Relaxed surfaces of FrRbS (P63/mmc)

Miller indices refer to the conventional cell with roughly a = 5.5 Å, c = 8.2 Å. A slab's termination, or an adsorbate's site, needn't be the most stable one. Unless it was free, the lattice is the bulk crystal's, which may come from another functional.

A (0001) slab (8 Fr, 8 Rb and 8 S atoms), relaxed in r2SCAN+rVV10 with the first 10 atoms held:
24
Lattice="5.6359 0 0 0 9.7617 0 0 0 32.4258" pbc="T T F"
Rb 2.818 1.627 14.247
S 0 3.254 14.247
Rb 0 6.508 14.247
S 2.818 8.135 14.247
Fr 0 0 16.213
Fr 2.818 4.881 16.213
S 2.818 1.627 18.179
Rb 0 3.254 18.179
S 0 6.508 18.179
Rb 2.818 8.135 18.179
Fr 0 9.276 8.36
Rb 0 3.452 9.6
S 2.818 1.417 10.008
S 0 6.559 10.474
Rb 2.818 7.994 10.965
Fr 2.818 4.569 12.021
Fr 0 0.294 12.207
Fr 2.818 4.587 20.219
Fr 0 0.311 20.405
Rb 0 6.648 21.461
S 2.818 8.083 21.952
S 0 3.464 22.418
Rb 2.818 1.429 22.826
Fr 2.818 5.366 24.066

A (0001) slab (12 Fr, 12 Rb and 12 S atoms), relaxed in r2SCAN+rVV10 with the first 14 atoms held:
36
Lattice="5.6359 0 0 0 9.7617 0 0 0 40.2887" pbc="T T F"
Fr 0 0 16.213
Fr 2.818 4.881 16.213
S 2.818 1.627 18.179
Rb 0 3.254 18.179
S 0 6.508 18.179
Rb 2.818 8.135 18.179
Fr 0 0 20.144
Fr 2.818 4.881 20.144
Rb 2.818 1.627 22.11
S 0 3.254 22.11
Rb 0 6.508 22.11
S 2.818 8.135 22.11
Fr 0 0 24.076
Fr 2.818 4.881 24.076
Fr 0 9.153 8.404
Rb 0 3.425 9.377
S 2.818 1.351 9.869
S 0 6.443 10.528
Rb 2.818 7.949 11.084
Fr 2.818 4.327 11.994
Fr 0 0.465 12.226
Rb 0 6.503 14.006
S 0 3.215 14.356
S 2.818 8.223 14.352
Rb 2.818 1.629 14.766
Rb 0 3.252 25.522
S 2.818 1.666 25.933
S 0 6.42 25.937
Rb 2.818 8.139 26.283
Fr 2.818 4.416 28.063
Fr 0 0.554 28.294
Rb 0 6.694 29.205
S 2.818 8.199 29.761
S 0 3.53 30.419
Rb 2.818 1.456 30.912
Fr 2.818 5.489 31.885

A (11-24) slab (22 Fr, 22 Rb and 22 S atoms), relaxed in r2SCAN+rVV10 with the first 18 atoms held:
66
Lattice="9.7617 0 0 0 13.7433 0 0 0 32.8222" pbc="T T F"
Rb 1.627 3.312 14.799
S 8.135 3.312 14.799
Fr 0 6.748 14.799
S 1.627 10.184 14.799
Rb 8.135 10.184 14.799
Fr 0 13.62 14.799
S 3.254 1.001 16.411
Rb 6.508 1.001 16.411
Fr 4.881 4.437 16.411
Rb 3.254 7.873 16.411
S 6.508 7.873 16.411
Fr 4.881 11.308 16.411
Fr 0 2.125 18.023
S 1.627 5.561 18.023
Rb 8.135 5.561 18.023
Fr 0 8.997 18.023
Rb 1.627 12.433 18.023
S 8.135 12.433 18.023
Fr 9.529 2.548 8.189
Fr 0.233 9.419 8.189
S 1.305 5.946 8.734
S 8.457 12.817 8.734
Fr 5.524 0.618 8.777
Fr 4.238 7.49 8.777
Rb 7.928 6.24 8.959
Rb 1.834 13.112 8.959
S 6.692 3.521 10.042
S 3.07 10.392 10.042
Rb 3.458 4.03 10.375
Rb 6.304 10.901 10.375
S 1.791 1.351 11.458
S 7.971 8.222 11.458
Rb 8.243 1.066 11.614
Rb 1.519 7.938 11.614
Fr 0.057 4.418 11.694
Fr 9.704 11.289 11.694
Rb 6.478 5.569 12.953
Rb 3.283 12.44 12.953
Fr 4.921 2.014 13.185
Fr 4.841 8.885 13.185
S 3.228 5.688 13.266
S 6.534 12.56 13.266
S 6.534 3.185 19.556
Fr 4.841 6.86 19.637
S 3.228 10.057 19.556
Fr 4.921 13.731 19.637
Rb 3.283 3.305 19.869
Rb 6.478 10.176 19.869
Fr 9.704 4.456 21.128
Fr 0.057 11.327 21.128
Rb 8.243 0.935 21.208
Rb 1.519 7.807 21.208
S 1.791 0.651 21.364
S 7.971 7.523 21.364
Rb 6.304 4.844 22.447
Rb 3.458 11.715 22.447
S 3.07 5.353 22.78
S 6.692 12.225 22.78
Rb 1.834 2.633 23.863
Rb 7.928 9.505 23.863
Fr 5.524 1.384 24.045
Fr 4.238 8.255 24.045
S 8.457 2.928 24.088
S 1.305 9.799 24.088
Fr 0.233 6.326 24.634
Fr 9.529 13.197 24.634

A (11-23) slab (36 Fr, 36 Rb and 36 S atoms), relaxed in r2SCAN+rVV10 with the first 38 atoms held:
108
Lattice="12.5346 0 0 4.9324 17.9824 0 0 0 33.9725" pbc="T T F"
Fr 7.399 3.128 14.108
Fr 3.597 12.119 14.108
Rb 4.898 0.304 14.587
S 3.631 3.302 14.587
Rb 13.632 9.296 14.587
S 12.365 12.293 14.587
Fr 1.131 0.478 15.067
Fr 9.865 9.469 15.067
Rb 9.899 0.652 15.547
S 7.365 6.646 15.547
Rb 6.098 9.643 15.547
S 16.098 15.637 15.547
Fr 3.597 6.82 16.027
Fr 12.331 15.811 16.027
Rb 1.097 3.997 16.506
S 12.365 6.994 16.506
Rb 9.831 12.988 16.506
S 8.564 15.985 16.506
Fr 9.865 4.17 16.986
Fr 6.064 13.162 16.986
S 7.365 1.347 17.466
Rb 6.098 4.344 17.466
S 3.564 10.338 17.466
Rb 14.831 13.335 17.466
Fr 3.597 1.521 17.946
Fr 12.331 10.512 17.946
S 12.365 1.695 18.426
Rb 9.831 7.689 18.426
S 8.564 10.686 18.426
Rb 6.03 16.68 18.426
Fr 6.064 7.863 18.905
Fr 14.797 16.854 18.905
S 3.564 5.039 19.385
Rb 2.297 8.036 19.385
S 12.297 14.03 19.385
Rb 11.03 17.027 19.385
Fr 12.331 5.213 19.865
Fr 8.53 14.204 19.865
Fr 1.671 2.357 7.7
Fr 9.205 12.365 7.655
Fr 14.114 15.63 8.919
Fr 5.43 6.825 8.989
S 7.571 9.868 9.054
S 11.603 1.034 9.216
Rb 9.498 7.497 9.318
Rb 5.742 16.236 9.57
S 11.333 13.712 9.93
S 2.495 4.695 9.988
Fr 11.392 4.475 10.183
Rb 14.316 7.793 10.273
Rb 10.429 16.708 10.306
Rb 8.911 2.029 10.801
S 7.677 5.072 10.89
Rb 5.474 11.424 10.915
S 16.236 14.114 10.993
Fr 4.812 2.386 11.226
Fr 13.528 11.371 11.179
Rb 9.784 11.154 11.449
S 11.482 8.247 11.741
Rb 1.21 2.143 11.766
S 7.703 17.351 11.846
Fr 7.262 8.483 12.269
Fr 15.974 17.433 12.303
S 3.767 8.763 12.611
S 12.43 17.757 12.615
Rb 4.959 5.723 12.773
Rb 13.574 14.704 12.763
Fr 9.703 14.522 13.152
Fr 13.576 5.683 13.261
Rb 9.835 5.983 13.503
Rb 6.068 14.909 13.458
S 11.158 2.991 13.588
S 7.434 11.908 13.713
S 4.693 14.415 20.26
S 8.572 5.35 20.384
Rb 9.895 2.358 20.47
Rb 6.06 11.414 20.514
Fr 6.153 2.658 20.711
Fr 14.959 11.801 20.821
Rb 2.236 2.617 21.2
Rb 11.088 11.619 21.21
S 12.232 8.566 21.357
S 8.361 17.56 21.362
Fr 8.688 8.89 21.67
Fr 17.4 17.84 21.704
S 4.424 8.973 22.126
S 8.247 0.094 22.231
Rb 5.985 6.198 22.207
Rb 14.878 15.169 22.524
Fr 2.383 5.955 22.747
Fr 11.134 14.952 22.793
S 8.426 12.209 22.979
S 12.053 3.269 23.083
Rb 6.654 14.899 23.057
Rb 10.819 6.312 23.172
Rb 5.413 0.547 23.699
Rb 14.232 9.615 23.667
Fr 8.338 3.866 23.789
S 4.7 3.646 23.984
S 13.329 12.611 24.043
Rb 6.385 10.087 24.403
Rb 10.232 0.844 24.655
S 8.126 7.307 24.757
S 4.556 16.455 24.919
Fr 1.765 1.515 24.983
Fr 10.548 10.693 25.054
Fr 5.524 5.984 26.272
Fr 15.457 13.958 26.318
